Relaxed structures: In0.1875Al0.125Ga0.6875As/In0.75Al0.1875Ga0.0625As on In0.25Al0.75As(001)

Each layer is strained to the substrate's lattice, and an alloy is one quasirandom cell.

Bulk In0.1875Al0.125Ga0.6875As, strained in its (001) plane (2 Al, 16 As, 11 Ga and 3 In atoms), relaxed in r2SCAN+rVV10:
32
Lattice="8.1614 0 0 0 8.1614 0 0 0 11.4034" pbc="T T T"
In 4.082 0.002 0.712
In 8.16 0.002 0.714
Ga 4.083 4.082 0.702
Ga 8.16 4.081 0.707
As 2.028 4.081 2.111
As 6.134 4.083 2.113
As 2.041 0.001 2.309
As 6.121 0.001 2.311
Ga 2.023 2.093 3.589
Ga 6.138 2.094 3.59
Ga 2.022 6.07 3.588
Ga 6.138 6.07 3.589
As 4.08 2.145 4.934
As 4.081 6.018 4.932
As 0 2.053 5.018
As 8.16 6.108 5.016
In 4.079 -0.001 6.419
Ga 0.001 4.082 6.408
Ga 4.08 4.083 6.404
Al 0 8.159 6.427
As 2.042 4.074 7.791
As 6.121 4.08 7.788
As 6.213 0 7.922
As 1.945 8.159 7.925
Al 2.029 2.083 9.24
Ga 6.136 2.09 9.241
Ga 2.026 6.066 9.237
Ga 6.135 6.07 9.239
As 0.003 2.146 10.629
As 4.081 2.134 10.607
As 0 6.019 10.631
As 4.081 6.031 10.609

Bulk In0.75Al0.1875Ga0.0625As, strained in its (001) plane (3 Al, 16 As, 1 Ga and 12 In atoms), relaxed in r2SCAN+rVV10:
32
Lattice="8.1614 0 0 0 8.1614 0 0 0 12.388" pbc="T T T"
In 4.094 4.104 0.743
In 8.148 4.107 0.741
In 8.149 8.137 0.744
Al 4.096 8.139 0.751
As 2.151 8.147 2.231
As 2.049 4.089 2.326
As 6.113 4.082 2.347
As 6.011 8.158 2.252
In 2.106 2.016 3.899
In 6.063 2.016 3.899
In 2.104 6.142 3.898
In 6.059 6.144 3.899
As 8.155 2.029 5.416
As 8.161 6.132 5.394
As 4.098 2.036 5.625
As 4.083 6.128 5.604
Ga 4.099 4.097 7.003
In 8.136 4.094 6.995
Al 4.101 8.149 7.004
In 8.136 8.148 7
As 2.137 0.001 8.428
As 2.14 4.081 8.45
As 6.013 4.177 8.543
As 6.018 8.062 8.524
In 2.097 2.027 10.038
In 6.068 2.027 10.036
In 2.089 6.136 10.042
Al 6.066 6.136 10.037
As 8.061 6.12 11.464
As 0.004 2.043 11.561
As 4.181 6.222 11.607
As 4.082 1.94 11.705

A superlattice of the two layers (6 Al, 48 As, 18 Ga and 24 In atoms), relaxed in r2SCAN:
96
Lattice="8.1614 0 0 0 8.1614 0 0 0 35.6872" pbc="T T T"
Ga 0.004 4.075 0.692
In 0.005 0.006 0.766
In 4.075 0.004 0.774
Ga 4.077 4.074 0.761
As 2.012 4.077 2.14
As 6.15 4.074 2.131
As 2.037 0.001 2.361
As 6.124 0.003 2.35
Ga 2.016 2.096 3.623
Ga 6.145 2.094 3.619
Ga 2.016 6.063 3.618
Ga 6.144 6.064 3.61
As 4.082 6.013 4.948
As 4.081 2.147 4.953
As 8.16 2.051 5.047
As 8.158 6.106 5.041
Ga 0 4.081 6.424
Ga 4.081 4.083 6.419
Al 0 8.157 6.445
In 4.08 8.159 6.432
As 2.04 4.073 7.794
As 6.122 4.08 7.793
As 1.943 8.157 7.937
As 6.215 8.16 7.935
Al 2.024 2.088 9.241
Ga 6.141 2.095 9.243
Ga 2.022 6.058 9.239
Ga 6.139 6.064 9.241
As 4.081 2.14 10.588
As 0.004 2.168 10.634
As 0 5.999 10.638
As 4.081 6.025 10.591
In 4.084 0.002 12.074
In 8.16 0.003 12.077
Ga 4.083 4.082 12.085
Ga 8.159 4.082 12.155
As 2.068 4.083 13.527
As 6.094 4.085 13.532
As 2.041 0.002 13.651
As 6.122 0.001 13.657
Ga 2.059 2.062 14.963
Ga 6.104 2.062 14.968
Ga 2.059 6.104 14.965
Ga 6.104 6.104 14.974
As 0.003 2.068 16.303
As 0.005 6.097 16.311
As 4.079 1.97 16.369
As 4.077 6.195 16.376
Al 4.076 0.006 17.845
In 0.007 0.006 17.891
In 0.008 4.079 17.937
In 4.076 4.078 17.889
As 5.998 0.006 19.345
As 2.166 0.016 19.368
As 2.065 4.067 19.503
As 6.099 4.079 19.48
In 6.057 2.008 21.017
In 2.111 6.155 21.016
In 6.054 6.157 21.004
In 2.113 2.007 21.068
As 8.142 2.026 22.541
As 8.157 6.14 22.498
As 4.088 6.134 22.718
As 4.113 2.036 22.76
Ga 4.101 4.103 24.116
In 8.132 4.102 24.102
Al 4.103 8.147 24.117
In 8.131 8.144 24.115
As 2.139 0 25.527
As 2.14 4.083 25.557
As 6.013 8.059 25.627
As 6.011 4.18 25.654
In 2.106 2.021 27.136
In 6.062 2.021 27.132
In 2.098 6.142 27.141
Al 6.06 6.142 27.135
As 8.059 6.138 28.535
As 0.003 2.026 28.637
As 4.185 6.235 28.711
As 4.085 1.928 28.813
In 4.099 4.107 30.211
In 8.14 4.111 30.16
In 8.142 8.134 30.222
Al 4.1 8.135 30.263
As 2.023 4.103 31.741
As 2.131 8.133 31.72
As 6.137 4.085 31.785
As 6.029 8.152 31.763
In 2.057 2.048 33.315
In 6.107 2.047 33.365
In 2.056 6.108 33.365
In 6.106 6.109 33.379
As 0.015 2.107 34.929
As 4.067 2.131 34.968
As 4.077 6.028 34.991
As 0.005 6.053 34.953
